Relaxed structures from a DFT study of an adlayer of CN on Si-terminated TiSi(210) (axes b < c < a)

They can include metastable forms and reference structures, such as a clean host or a free molecule. Learned potentials proposed many of the starting structures, and made any amorphous part.

A slab (CNSi32Ti32), relaxed in rev-vdW-DF2 with the first 36 atoms held:
66
Lattice="10.9641 0 0 -4.5495 8.8918 0 0 0 25" pbc="T T F"
Si -0.157 1.901 6
Si 4.657 3.206 6
Si -2.432 6.347 6
Si 2.382 7.652 6
Ti 2.087 3.151 6.142
Ti 6.984 4.295 6.142
Ti -0.188 7.597 6.142
Ti 4.709 8.741 6.142
Ti 1.447 0.019 6.636
Ti 6.344 1.162 6.636
Ti -0.828 4.465 6.636
Ti 4.069 5.608 6.636
Si 3.774 1.107 6.778
Si 8.588 2.413 6.778
Si 1.499 5.553 6.778
Si 6.313 6.859 6.778
Si 8.401 0.67 8.426
Si 2.251 1.975 8.426
Si 6.126 5.116 8.426
Si -0.024 6.421 8.426
Ti -0.319 1.92 8.568
Ti 4.578 3.064 8.568
Ti -2.594 6.366 8.568
Ti 2.303 7.51 8.568
Ti 7.73 3.234 9.062
Ti 1.663 4.377 9.062
Ti 5.455 7.68 9.062
Ti -0.612 8.823 9.062
Si 6.182 1.181 9.204
Si -0.907 4.322 9.204
Si 3.907 5.627 9.204
Si -3.182 8.768 9.204
Si -0.155 0.744 10.852
Si 3.72 3.885 10.852
Si -2.43 5.19 10.852
Si 1.445 8.331 10.852
Ti 8.233 0.676 11.039
Ti 2.171 1.828 11.029
Ti 5.962 5.167 11.048
Ti -0.102 6.271 11.035
Ti 5.3 1.965 11.467
Ti -0.75 3.139 11.51
Ti 3.048 6.455 11.514
Ti -3.03 7.589 11.503
Si 7.631 3.105 11.599
Si 1.512 4.353 11.613
Si -0.766 8.782 11.616
Si 5.354 7.583 11.692
Si 6.001 3.845 13.254
Ti -0.226 0.687 13.358
Ti 3.53 3.92 13.353
Ti -2.54 5.095 13.387
Ti 1.314 8.382 13.355
Si 1.311 2.734 13.501
Si -0.965 7.187 13.516
Si 3.906 8.403 13.559
Ti 2.923 0.846 13.744
Ti 0.678 5.289 13.771
Ti 7.84 2.058 13.897
Ti 5.7 6.28 13.931
Si -3.186 7.758 14.128
Si 5.174 1.83 14.188
Si -0.873 3.217 14.206
Si 2.979 6.312 14.202
C 7.361 3.77 14.861
N 6.845 4.941 14.948

A slab (CNSi32Ti32), relaxed in rev-vdW-DF2 with the first 36 atoms held:
66
Lattice="10.9641 0 0 -4.5495 8.8918 0 0 0 25" pbc="T T F"
Si -0.157 1.901 6
Si 4.657 3.206 6
Si -2.432 6.347 6
Si 2.382 7.652 6
Ti 2.087 3.151 6.142
Ti 6.984 4.295 6.142
Ti -0.188 7.597 6.142
Ti 4.709 8.741 6.142
Ti 1.447 0.019 6.636
Ti 6.344 1.162 6.636
Ti -0.828 4.465 6.636
Ti 4.069 5.608 6.636
Si 3.774 1.107 6.778
Si 8.588 2.413 6.778
Si 1.499 5.553 6.778
Si 6.313 6.859 6.778
Si 8.401 0.67 8.426
Si 2.251 1.975 8.426
Si 6.126 5.116 8.426
Si -0.024 6.421 8.426
Ti -0.319 1.92 8.568
Ti 4.578 3.064 8.568
Ti -2.594 6.366 8.568
Ti 2.303 7.51 8.568
Ti 7.73 3.234 9.062
Ti 1.663 4.377 9.062
Ti 5.455 7.68 9.062
Ti -0.612 8.823 9.062
Si 6.182 1.181 9.204
Si -0.907 4.322 9.204
Si 3.907 5.627 9.204
Si -3.182 8.768 9.204
Si -0.155 0.744 10.852
Si 3.72 3.885 10.852
Si -2.43 5.19 10.852
Si 1.445 8.331 10.852
Ti 8.227 0.696 11.018
Ti 2.168 1.827 11.032
Ti 5.961 5.125 11.042
Ti -0.103 6.269 11.033
Ti 5.324 2.007 11.473
Ti -0.739 3.145 11.5
Ti 3.046 6.445 11.49
Ti -3.017 7.59 11.512
Si 1.515 4.354 11.617
Si 5.362 7.566 11.601
Si -0.754 8.799 11.63
Si 7.644 3.116 11.686
Ti 3.583 3.961 13.342
Ti -0.194 0.632 13.351
Ti -2.479 5.089 13.357
Si 3.934 8.338 13.382
Si 1.306 2.744 13.516
Si 6.19 3.934 13.53
Si -0.973 7.179 13.541
Ti 1.319 8.412 13.462
Ti 2.875 0.807 13.764
Ti 0.663 5.28 13.76
Ti 5.577 6.351 13.768
Si 5.076 1.917 14.046
Ti 7.841 1.878 13.991
Si -0.926 3.199 14.177
Si 2.967 6.311 14.174
Si -3.227 7.613 14.187
C 6.665 0.403 15.21
N 7.405 1.121 15.863

A slab (CNSi32Ti32), relaxed in rev-vdW-DF2 with the first 36 atoms held:
66
Lattice="10.9641 0 0 -4.5495 8.8918 0 0 0 25" pbc="T T F"
Si -0.157 1.901 6
Si 4.657 3.206 6
Si -2.432 6.347 6
Si 2.382 7.652 6
Ti 2.087 3.151 6.142
Ti 6.984 4.295 6.142
Ti -0.188 7.597 6.142
Ti 4.709 8.741 6.142
Ti 1.447 0.019 6.636
Ti 6.344 1.162 6.636
Ti -0.828 4.465 6.636
Ti 4.069 5.608 6.636
Si 3.774 1.107 6.778
Si 8.588 2.413 6.778
Si 1.499 5.553 6.778
Si 6.313 6.859 6.778
Si 8.401 0.67 8.426
Si 2.251 1.975 8.426
Si 6.126 5.116 8.426
Si -0.024 6.421 8.426
Ti -0.319 1.92 8.568
Ti 4.578 3.064 8.568
Ti -2.594 6.366 8.568
Ti 2.303 7.51 8.568
Ti 7.73 3.234 9.062
Ti 1.663 4.377 9.062
Ti 5.455 7.68 9.062
Ti -0.612 8.823 9.062
Si 6.182 1.181 9.204
Si -0.907 4.322 9.204
Si 3.907 5.627 9.204
Si -3.182 8.768 9.204
Si -0.155 0.744 10.852
Si 3.72 3.885 10.852
Si -2.43 5.19 10.852
Si 1.445 8.331 10.852
Ti 8.229 0.688 11.044
Ti 5.963 5.137 11.03
Ti -0.096 6.266 11.008
Ti 2.164 1.835 11.052
Ti 5.319 2.005 11.503
Ti -0.744 3.142 11.506
Ti 3.05 6.448 11.487
Ti -3.027 7.593 11.485
Si 7.622 3.128 11.623
Si 5.349 7.581 11.618
Si -0.75 8.804 11.61
Si 1.517 4.371 11.697
Ti -2.483 5.043 13.347
Ti -0.19 0.611 13.352
Ti 3.613 3.855 13.353
Si -1.017 7.145 13.357
Ti 1.302 8.315 13.446
Si 6.185 3.895 13.521
Si 3.932 8.35 13.548
Si 1.313 2.715 13.554
Ti 5.647 6.341 13.746
Ti 2.946 0.809 13.769
Ti 7.87 1.888 13.766
Ti 0.67 5.29 14.03
Si 3.112 6.209 14.064
Si 5.242 1.825 14.192
Si -0.936 3.139 14.183
Si -3.171 7.611 14.187
C 0.854 7.242 15.23
N 0.522 6.272 15.873

A slab (CNSi32Ti32), relaxed in rev-vdW-DF2 with the first 36 atoms held:
66
Lattice="10.9641 0 0 -4.5495 8.8918 0 0 0 25" pbc="T T F"
Si -0.157 1.901 6
Si 4.657 3.206 6
Si -2.432 6.347 6
Si 2.382 7.652 6
Ti 2.087 3.151 6.142
Ti 6.984 4.295 6.142
Ti -0.188 7.597 6.142
Ti 4.709 8.741 6.142
Ti 1.447 0.019 6.636
Ti 6.344 1.162 6.636
Ti -0.828 4.465 6.636
Ti 4.069 5.608 6.636
Si 3.774 1.107 6.778
Si 8.588 2.413 6.778
Si 1.499 5.553 6.778
Si 6.313 6.859 6.778
Si 8.401 0.67 8.426
Si 2.251 1.975 8.426
Si 6.126 5.116 8.426
Si -0.024 6.421 8.426
Ti -0.319 1.92 8.568
Ti 4.578 3.064 8.568
Ti -2.594 6.366 8.568
Ti 2.303 7.51 8.568
Ti 7.73 3.234 9.062
Ti 1.663 4.377 9.062
Ti 5.455 7.68 9.062
Ti -0.612 8.823 9.062
Si 6.182 1.181 9.204
Si -0.907 4.322 9.204
Si 3.907 5.627 9.204
Si -3.182 8.768 9.204
Si -0.155 0.744 10.852
Si 3.72 3.885 10.852
Si -2.43 5.19 10.852
Si 1.445 8.331 10.852
Ti 8.231 0.726 11.01
Ti 2.176 1.822 11.032
Ti 5.957 5.13 11.044
Ti -0.098 6.27 11.024
Ti 5.321 2.011 11.513
Ti -0.751 3.14 11.505
Ti 3.026 6.417 11.471
Ti -3.019 7.582 11.511
Si 1.51 4.332 11.615
Si 5.36 7.554 11.633
Si -0.759 8.798 11.605
Si 7.628 3.138 11.689
Si 3.72 8.347 13.247
Ti -0.217 0.599 13.394
Ti 3.592 3.947 13.354
Ti -2.483 5.115 13.364
Ti 1.259 8.384 13.361
Si 1.319 2.723 13.514
Si -0.929 7.161 13.479
Si 6.182 3.991 13.566
Ti 2.979 0.841 13.767
Ti 0.674 5.275 13.753
Ti 7.96 1.864 13.93
Ti 5.593 6.544 13.924
Si 5.252 1.889 14.203
Si -0.902 3.282 14.156
Si 2.913 6.299 14.171
Si -3.076 7.64 14.197
C 9.078 0.466 14.896
N 5.189 8.271 14.952

A slab (CNSi32Ti32), relaxed in rev-vdW-DF2 with the first 36 atoms held:
66
Lattice="10.9641 0 0 -4.5495 8.8918 0 0 0 25" pbc="T T F"
Si -0.157 1.901 6
Si 4.657 3.206 6
Si -2.432 6.347 6
Si 2.382 7.652 6
Ti 2.087 3.151 6.142
Ti 6.984 4.295 6.142
Ti -0.188 7.597 6.142
Ti 4.709 8.741 6.142
Ti 1.447 0.019 6.636
Ti 6.344 1.162 6.636
Ti -0.828 4.465 6.636
Ti 4.069 5.608 6.636
Si 3.774 1.107 6.778
Si 8.588 2.413 6.778
Si 1.499 5.553 6.778
Si 6.313 6.859 6.778
Si 8.401 0.67 8.426
Si 2.251 1.975 8.426
Si 6.126 5.116 8.426
Si -0.024 6.421 8.426
Ti -0.319 1.92 8.568
Ti 4.578 3.064 8.568
Ti -2.594 6.366 8.568
Ti 2.303 7.51 8.568
Ti 7.73 3.234 9.062
Ti 1.663 4.377 9.062
Ti 5.455 7.68 9.062
Ti -0.612 8.823 9.062
Si 6.182 1.181 9.204
Si -0.907 4.322 9.204
Si 3.907 5.627 9.204
Si -3.182 8.768 9.204
Si -0.155 0.744 10.852
Si 3.72 3.885 10.852
Si -2.43 5.19 10.852
Si 1.445 8.331 10.852
Ti 8.222 0.7 11.041
Ti 2.181 1.816 11.018
Ti 5.961 5.157 11.024
Ti -0.104 6.264 11.036
Ti 5.319 1.988 11.486
Ti -0.735 3.134 11.495
Ti 3.045 6.455 11.512
Ti -3.028 7.593 11.499
Si 1.523 4.354 11.604
Si 5.344 7.592 11.639
Si -0.76 8.778 11.62
Si 7.638 3.122 11.66
Ti 3.576 3.946 13.349
Ti -0.201 0.652 13.359
Si 6.095 3.927 13.369
Ti 1.295 8.375 13.353
Si 1.366 2.717 13.455
Ti -2.522 5.028 13.465
Si -0.976 7.157 13.531
Si 3.896 8.386 13.517
Ti 2.931 0.804 13.762
Ti 0.678 5.262 13.763
Ti 5.585 6.353 13.786
Ti 7.852 1.961 13.982
Si -0.809 3.163 14.129
Si 5.176 1.864 14.15
Si 2.954 6.312 14.196
Si -3.221 7.641 14.177
C 8.02 3.909 15.211
N 7.745 2.906 15.84

A slab (C2N2Si32Ti32), relaxed in rev-vdW-DF2 with the first 36 atoms held:
68
Lattice="10.9641 0 0 -4.5495 8.8918 0 0 0 25" pbc="T T F"
Si -0.157 1.901 6
Si 4.657 3.206 6
Si -2.432 6.347 6
Si 2.382 7.652 6
Ti 2.087 3.151 6.142
Ti 6.984 4.295 6.142
Ti -0.188 7.597 6.142
Ti 4.709 8.741 6.142
Ti 1.447 0.019 6.636
Ti 6.344 1.162 6.636
Ti -0.828 4.465 6.636
Ti 4.069 5.608 6.636
Si 3.774 1.107 6.778
Si 8.588 2.413 6.778
Si 1.499 5.553 6.778
Si 6.313 6.859 6.778
Si 8.401 0.67 8.426
Si 2.251 1.975 8.426
Si 6.126 5.116 8.426
Si -0.024 6.421 8.426
Ti -0.319 1.92 8.568
Ti 4.578 3.064 8.568
Ti -2.594 6.366 8.568
Ti 2.303 7.51 8.568
Ti 7.73 3.234 9.062
Ti 1.663 4.377 9.062
Ti 5.455 7.68 9.062
Ti -0.612 8.823 9.062
Si 6.182 1.181 9.204
Si -0.907 4.322 9.204
Si 3.907 5.627 9.204
Si -3.182 8.768 9.204
Si -0.155 0.744 10.852
Si 3.72 3.885 10.852
Si -2.43 5.19 10.852
Si 1.445 8.331 10.852
Ti 8.239 0.665 11.033
Ti 2.196 1.82 11.033
Ti 5.965 5.157 11.049
Ti -0.117 6.287 11.036
Ti 5.302 1.962 11.461
Ti -0.786 3.15 11.464
Ti 3.048 6.455 11.517
Ti -3.015 7.59 11.51
Si 7.624 3.095 11.584
Si 1.497 4.387 11.588
Si 5.36 7.569 11.678
Si -0.759 8.792 11.686
Si 1.153 2.635 13.215
Si 6.017 3.831 13.241
Ti -0.253 0.629 13.359
Ti 3.524 3.838 13.393
Ti -2.516 5.081 13.381
Ti 1.359 8.316 13.361
Si -0.931 7.16 13.55
Si 3.918 8.401 13.546
Ti 2.921 0.965 13.922
Ti 7.843 2.032 13.871
Ti 0.781 5.172 13.896
Ti 5.727 6.274 13.919
Si 5.298 1.752 14.127
Si -3.145 7.759 14.15
Si -0.905 3.162 14.211
Si 3.051 6.324 14.219
C 7.38 3.75 14.847
C 1.857 3.764 14.881
N 6.87 4.922 14.94
N 2.493 2.662 14.975

A slab (C2N2Si32Ti32), relaxed in rev-vdW-DF2 with the first 36 atoms held:
68
Lattice="10.9641 0 0 -4.5495 8.8918 0 0 0 25" pbc="T T F"
Si -0.157 1.901 6
Si 4.657 3.206 6
Si -2.432 6.347 6
Si 2.382 7.652 6
Ti 2.087 3.151 6.142
Ti 6.984 4.295 6.142
Ti -0.188 7.597 6.142
Ti 4.709 8.741 6.142
Ti 1.447 0.019 6.636
Ti 6.344 1.162 6.636
Ti -0.828 4.465 6.636
Ti 4.069 5.608 6.636
Si 3.774 1.107 6.778
Si 8.588 2.413 6.778
Si 1.499 5.553 6.778
Si 6.313 6.859 6.778
Si 8.401 0.67 8.426
Si 2.251 1.975 8.426
Si 6.126 5.116 8.426
Si -0.024 6.421 8.426
Ti -0.319 1.92 8.568
Ti 4.578 3.064 8.568
Ti -2.594 6.366 8.568
Ti 2.303 7.51 8.568
Ti 7.73 3.234 9.062
Ti 1.663 4.377 9.062
Ti 5.455 7.68 9.062
Ti -0.612 8.823 9.062
Si 6.182 1.181 9.204
Si -0.907 4.322 9.204
Si 3.907 5.627 9.204
Si -3.182 8.768 9.204
Si -0.155 0.744 10.852
Si 3.72 3.885 10.852
Si -2.43 5.19 10.852
Si 1.445 8.331 10.852
Ti 8.244 0.67 11.037
Ti 2.196 1.821 11.044
Ti 5.96 5.14 11.004
Ti -0.122 6.285 11.045
Ti 5.319 1.987 11.489
Ti -0.775 3.146 11.455
Ti 3.046 6.448 11.508
Ti -3.003 7.587 11.493
Si 7.626 3.122 11.594
Si 1.496 4.383 11.596
Si 5.371 7.549 11.681
Si -0.748 8.802 11.686
Si 1.142 2.638 13.247
Ti -0.262 0.62 13.349
Ti 3.566 3.868 13.385
Si 6.153 3.875 13.352
Ti -2.504 5.072 13.443
Ti 1.363 8.338 13.356
Si 3.921 8.366 13.532
Si -0.913 7.166 13.574
Ti 7.883 1.887 13.732
Ti 2.972 0.989 13.914
Ti 0.77 5.163 13.903
Ti 5.651 6.341 14.017
Si 5.377 1.809 14.136
Si -3.124 7.792 14.085
Si -0.97 3.138 14.198
Si 3.005 6.323 14.199
N 2.544 2.684 14.949
C 1.881 3.776 14.862
C 7.33 5.343 15.225
N 6.348 5.643 15.865

A slab (C2N2Si32Ti32), relaxed in rev-vdW-DF2 with the first 36 atoms held:
68
Lattice="10.9641 0 0 -4.5495 8.8918 0 0 0 25" pbc="T T F"
Si -0.157 1.901 6
Si 4.657 3.206 6
Si -2.432 6.347 6
Si 2.382 7.652 6
Ti 2.087 3.151 6.142
Ti 6.984 4.295 6.142
Ti -0.188 7.597 6.142
Ti 4.709 8.741 6.142
Ti 1.447 0.019 6.636
Ti 6.344 1.162 6.636
Ti -0.828 4.465 6.636
Ti 4.069 5.608 6.636
Si 3.774 1.107 6.778
Si 8.588 2.413 6.778
Si 1.499 5.553 6.778
Si 6.313 6.859 6.778
Si 8.401 0.67 8.426
Si 2.251 1.975 8.426
Si 6.126 5.116 8.426
Si -0.024 6.421 8.426
Ti -0.319 1.92 8.568
Ti 4.578 3.064 8.568
Ti -2.594 6.366 8.568
Ti 2.303 7.51 8.568
Ti 7.73 3.234 9.062
Ti 1.663 4.377 9.062
Ti 5.455 7.68 9.062
Ti -0.612 8.823 9.062
Si 6.182 1.181 9.204
Si -0.907 4.322 9.204
Si 3.907 5.627 9.204
Si -3.182 8.768 9.204
Si -0.155 0.744 10.852
Si 3.72 3.885 10.852
Si -2.43 5.19 10.852
Si 1.445 8.331 10.852
Ti 8.229 0.69 11.016
Ti 2.166 1.829 11.014
Ti 5.964 5.119 11.034
Ti -0.114 6.287 11.033
Ti 5.336 2.014 11.466
Ti -0.738 3.147 11.481
Ti 3.049 6.45 11.491
Ti -3.003 7.59 11.475
Si 1.51 4.38 11.59
Si 5.369 7.56 11.605
Si 7.652 3.105 11.677
Si -0.76 8.834 11.692
Ti 3.596 3.966 13.341
Ti -2.441 5.055 13.34
Si 1.305 2.776 13.371
Si 3.934 8.328 13.393
Ti -0.157 0.6 13.457
Si 6.207 3.92 13.515
Si -0.953 7.177 13.544
Ti 1.328 8.411 13.461
Ti 0.652 5.263 13.759
Ti 5.524 6.315 13.77
Ti 2.83 0.795 14.005
Si 5.077 1.917 14.042
Ti 7.853 1.871 13.989
Si -3.246 7.443 14.053
Si -0.895 3.182 14.17
Si 2.942 6.303 14.175
C 6.656 0.415 15.206
C 0.965 0.767 15.24
N 1.986 0.964 15.877
N 7.397 1.14 15.851

A slab (C2N2Si32Ti32), relaxed in rev-vdW-DF2 with the first 36 atoms held:
68
Lattice="10.9641 0 0 -4.5495 8.8918 0 0 0 25" pbc="T T F"
Si -0.157 1.901 6
Si 4.657 3.206 6
Si -2.432 6.347 6
Si 2.382 7.652 6
Ti 2.087 3.151 6.142
Ti 6.984 4.295 6.142
Ti -0.188 7.597 6.142
Ti 4.709 8.741 6.142
Ti 1.447 0.019 6.636
Ti 6.344 1.162 6.636
Ti -0.828 4.465 6.636
Ti 4.069 5.608 6.636
Si 3.774 1.107 6.778
Si 8.588 2.413 6.778
Si 1.499 5.553 6.778
Si 6.313 6.859 6.778
Si 8.401 0.67 8.426
Si 2.251 1.975 8.426
Si 6.126 5.116 8.426
Si -0.024 6.421 8.426
Ti -0.319 1.92 8.568
Ti 4.578 3.064 8.568
Ti -2.594 6.366 8.568
Ti 2.303 7.51 8.568
Ti 7.73 3.234 9.062
Ti 1.663 4.377 9.062
Ti 5.455 7.68 9.062
Ti -0.612 8.823 9.062
Si 6.182 1.181 9.204
Si -0.907 4.322 9.204
Si 3.907 5.627 9.204
Si -3.182 8.768 9.204
Si -0.155 0.744 10.852
Si 3.72 3.885 10.852
Si -2.43 5.19 10.852
Si 1.445 8.331 10.852
Ti 8.236 0.683 11.038
Ti 2.167 1.84 11.017
Ti 5.961 5.129 11.038
Ti -0.108 6.285 11.017
Ti 5.327 2.012 11.475
Ti -0.745 3.148 11.485
Ti 3.052 6.459 11.475
Ti -3.02 7.594 11.485
Si 7.626 3.127 11.614
Si 5.351 7.573 11.614
Si 1.522 4.391 11.673
Si -0.752 8.837 11.673
Ti -0.185 0.582 13.347
Ti -2.459 5.028 13.347
Si 1.269 2.693 13.38
Ti 3.596 3.829 13.445
Si -1.005 7.139 13.38
Ti 1.321 8.276 13.445
Si 6.216 3.899 13.551
Si 3.941 8.344 13.551
Ti 7.926 1.894 13.743
Ti 5.651 6.34 13.743
Ti 2.957 0.819 14.026
Ti 0.682 5.265 14.025
Si 5.39 1.767 14.052
Si 3.116 6.212 14.051
Si -0.895 3.126 14.188
Si -3.169 7.572 14.188
C 3.198 2.745 15.237
C 0.924 7.192 15.239
N 2.862 1.779 15.882
N 0.586 6.226 15.884

A slab (C3N3Si32Ti32), relaxed in rev-vdW-DF2 with the first 36 atoms held:
70
Lattice="10.9641 0 0 -4.5495 8.8918 0 0 0 25" pbc="T T F"
Si -0.157 1.901 6
Si 4.657 3.206 6
Si -2.432 6.347 6
Si 2.382 7.652 6
Ti 2.087 3.151 6.142
Ti 6.984 4.295 6.142
Ti -0.188 7.597 6.142
Ti 4.709 8.741 6.142
Ti 1.447 0.019 6.636
Ti 6.344 1.162 6.636
Ti -0.828 4.465 6.636
Ti 4.069 5.608 6.636
Si 3.774 1.107 6.778
Si 8.588 2.413 6.778
Si 1.499 5.553 6.778
Si 6.313 6.859 6.778
Si 8.401 0.67 8.426
Si 2.251 1.975 8.426
Si 6.126 5.116 8.426
Si -0.024 6.421 8.426
Ti -0.319 1.92 8.568
Ti 4.578 3.064 8.568
Ti -2.594 6.366 8.568
Ti 2.303 7.51 8.568
Ti 7.73 3.234 9.062
Ti 1.663 4.377 9.062
Ti 5.455 7.68 9.062
Ti -0.612 8.823 9.062
Si 6.182 1.181 9.204
Si -0.907 4.322 9.204
Si 3.907 5.627 9.204
Si -3.182 8.768 9.204
Si -0.155 0.744 10.852
Si 3.72 3.885 10.852
Si -2.43 5.19 10.852
Si 1.445 8.331 10.852
Ti 8.239 0.668 11.011
Ti 2.161 1.844 11.03
Ti 5.962 5.112 11.011
Ti -0.109 6.275 11.014
Ti 3.061 6.458 11.447
Ti 5.333 2.012 11.455
Ti -0.716 3.15 11.465
Ti -3.005 7.597 11.481
Si 5.392 7.53 11.648
Si -0.761 8.83 11.596
Si 7.668 3.09 11.664
Si 1.513 4.394 11.685
Ti -0.164 0.611 13.342
Si 6.211 3.898 13.403
Si -0.982 7.222 13.379
Si 3.95 8.346 13.382
Si 1.313 2.742 13.529
Ti 3.585 3.998 13.452
Ti -2.437 5.052 13.459
Ti 1.309 8.446 13.458
Ti 2.868 0.793 13.761
Ti 7.766 1.845 13.996
Si 5.068 1.93 14.042
Si -0.973 3.001 14.046
Ti 0.55 5.245 14.003
Ti 5.561 6.326 13.977
Si 2.809 6.38 14.032
Si -3.19 7.611 14.172
C 6.609 0.396 15.246
C 4.329 4.915 15.2
C -1.315 5.207 15.239
N 5.086 5.619 15.848
N 7.387 1.086 15.88
N -0.291 5.404 15.871

A slab (C3N3Si32Ti32), relaxed in rev-vdW-DF2 with the first 36 atoms held:
70
Lattice="10.9641 0 0 -4.5495 8.8918 0 0 0 25" pbc="T T F"
Si -0.157 1.901 6
Si 4.657 3.206 6
Si -2.432 6.347 6
Si 2.382 7.652 6
Ti 2.087 3.151 6.142
Ti 6.984 4.295 6.142
Ti -0.188 7.597 6.142
Ti 4.709 8.741 6.142
Ti 1.447 0.019 6.636
Ti 6.344 1.162 6.636
Ti -0.828 4.465 6.636
Ti 4.069 5.608 6.636
Si 3.774 1.107 6.778
Si 8.588 2.413 6.778
Si 1.499 5.553 6.778
Si 6.313 6.859 6.778
Si 8.401 0.67 8.426
Si 2.251 1.975 8.426
Si 6.126 5.116 8.426
Si -0.024 6.421 8.426
Ti -0.319 1.92 8.568
Ti 4.578 3.064 8.568
Ti -2.594 6.366 8.568
Ti 2.303 7.51 8.568
Ti 7.73 3.234 9.062
Ti 1.663 4.377 9.062
Ti 5.455 7.68 9.062
Ti -0.612 8.823 9.062
Si 6.182 1.181 9.204
Si -0.907 4.322 9.204
Si 3.907 5.627 9.204
Si -3.182 8.768 9.204
Si -0.155 0.744 10.852
Si 3.72 3.885 10.852
Si -2.43 5.19 10.852
Si 1.445 8.331 10.852
Ti 8.245 0.666 11.049
Ti 2.165 1.851 11.013
Ti 5.963 5.131 11.01
Ti -0.116 6.29 11.02
Ti 5.33 2.008 11.458
Ti -0.733 3.144 11.476
Ti 3.057 6.465 11.472
Ti -3.01 7.595 11.465
Si 7.647 3.118 11.593
Si 1.518 4.404 11.67
Si 5.375 7.553 11.688
Si -0.753 8.843 11.661
Ti -0.218 0.642 13.344
Si 1.263 2.716 13.378
Ti 3.582 3.847 13.439
Si 6.17 3.872 13.361
Ti -2.503 5.051 13.431
Si -0.992 7.161 13.388
Ti 1.327 8.301 13.445
Si 3.943 8.357 13.568
Ti 7.925 1.91 13.746
Ti 2.988 0.869 13.992
Ti 0.678 5.278 14.035
Ti 5.682 6.333 14.004
Si 5.401 1.803 14.059
Si 3.102 6.23 14.052
Si -3.136 7.747 14.069
Si -0.894 3.146 14.191
C 3.194 2.771 15.24
C 7.349 5.338 15.223
C 0.93 7.212 15.233
N 2.855 1.808 15.883
N 6.361 5.627 15.859
N 0.594 6.245 15.878

A slab (C3N3Si32Ti32), relaxed in rev-vdW-DF2 with the first 36 atoms held:
70
Lattice="10.9641 0 0 -4.5495 8.8918 0 0 0 25" pbc="T T F"
Si -0.157 1.901 6
Si 4.657 3.206 6
Si -2.432 6.347 6
Si 2.382 7.652 6
Ti 2.087 3.151 6.142
Ti 6.984 4.295 6.142
Ti -0.188 7.597 6.142
Ti 4.709 8.741 6.142
Ti 1.447 0.019 6.636
Ti 6.344 1.162 6.636
Ti -0.828 4.465 6.636
Ti 4.069 5.608 6.636
Si 3.774 1.107 6.778
Si 8.588 2.413 6.778
Si 1.499 5.553 6.778
Si 6.313 6.859 6.778
Si 8.401 0.67 8.426
Si 2.251 1.975 8.426
Si 6.126 5.116 8.426
Si -0.024 6.421 8.426
Ti -0.319 1.92 8.568
Ti 4.578 3.064 8.568
Ti -2.594 6.366 8.568
Ti 2.303 7.51 8.568
Ti 7.73 3.234 9.062
Ti 1.663 4.377 9.062
Ti 5.455 7.68 9.062
Ti -0.612 8.823 9.062
Si 6.182 1.181 9.204
Si -0.907 4.322 9.204
Si 3.907 5.627 9.204
Si -3.182 8.768 9.204
Si -0.155 0.744 10.852
Si 3.72 3.885 10.852
Si -2.43 5.19 10.852
Si 1.445 8.331 10.852
Ti 8.237 0.665 11.042
Ti 2.152 1.844 11.028
Ti 5.96 5.129 11.009
Ti -0.113 6.294 10.998
Ti 3.069 6.474 11.406
Ti -3.003 7.598 11.449
Ti 5.333 2.013 11.476
Ti -0.737 3.149 11.496
Si 7.645 3.099 11.585
Si 1.515 4.412 11.673
Si 5.383 7.553 11.691
Si -0.761 8.857 11.658
Ti -2.44 5.013 13.334
Si -1.009 7.161 13.341
Si 1.309 2.765 13.432
Si 6.225 3.866 13.365
Ti 1.301 8.345 13.444
Ti -0.142 0.595 13.468
Ti 3.616 3.931 13.462
Si 3.946 8.37 13.576
Ti 7.86 1.895 13.761
Si 2.914 6.297 13.885
Ti 2.914 0.802 13.995
Ti 0.608 5.274 14.044
Ti 5.544 6.267 13.989
Si -3.211 7.427 14.053
Si 5.268 1.86 14.176
Si -0.919 3.12 14.19
C 1.034 0.695 15.219
C 4.412 4.776 15.232
C 0.848 7.239 15.225
N 2.058 0.871 15.858
N 5.159 5.5 15.865
N 0.497 6.275 15.868

A slab (C3N3Si32Ti32), relaxed in rev-vdW-DF2 with the first 36 atoms held:
70
Lattice="10.9641 0 0 -4.5495 8.8918 0 0 0 25" pbc="T T F"
Si -0.157 1.901 6
Si 4.657 3.206 6
Si -2.432 6.347 6
Si 2.382 7.652 6
Ti 2.087 3.151 6.142
Ti 6.984 4.295 6.142
Ti -0.188 7.597 6.142
Ti 4.709 8.741 6.142
Ti 1.447 0.019 6.636
Ti 6.344 1.162 6.636
Ti -0.828 4.465 6.636
Ti 4.069 5.608 6.636
Si 3.774 1.107 6.778
Si 8.588 2.413 6.778
Si 1.499 5.553 6.778
Si 6.313 6.859 6.778
Si 8.401 0.67 8.426
Si 2.251 1.975 8.426
Si 6.126 5.116 8.426
Si -0.024 6.421 8.426
Ti -0.319 1.92 8.568
Ti 4.578 3.064 8.568
Ti -2.594 6.366 8.568
Ti 2.303 7.51 8.568
Ti 7.73 3.234 9.062
Ti 1.663 4.377 9.062
Ti 5.455 7.68 9.062
Ti -0.612 8.823 9.062
Si 6.182 1.181 9.204
Si -0.907 4.322 9.204
Si 3.907 5.627 9.204
Si -3.182 8.768 9.204
Si -0.155 0.744 10.852
Si 3.72 3.885 10.852
Si -2.43 5.19 10.852
Si 1.445 8.331 10.852
Ti 8.237 0.661 11.035
Ti 2.189 1.835 11.035
Ti 5.97 5.153 11.047
Ti -0.115 6.283 11.025
Ti 5.306 1.969 11.452
Ti -0.78 3.149 11.463
Ti 3.054 6.458 11.488
Ti -3.021 7.593 11.491
Si 7.626 3.089 11.584
Si 1.495 4.403 11.635
Si 5.361 7.57 11.673
Si -0.758 8.803 11.654
Si 1.159 2.619 13.223
Si 6.014 3.825 13.241
Ti -0.244 0.613 13.354
Ti 3.519 3.809 13.423
Ti -2.506 5.058 13.38
Si -0.973 7.145 13.42
Ti 1.333 8.301 13.436
Si 3.924 8.411 13.559
Ti 2.934 0.925 13.889
Ti 7.85 2.031 13.875
Ti 5.773 6.278 13.905
Si 5.302 1.76 14.131
Ti 0.81 5.168 14.086
Si 3.202 6.26 14.053
Si -3.121 7.752 14.146
Si -0.888 3.133 14.221
C 7.389 3.746 14.853
N 6.896 4.923 14.937
N 2.506 2.571 15.004
C 1.877 3.67 14.952
C 1.024 7.213 15.263
N 0.726 6.315 16.002
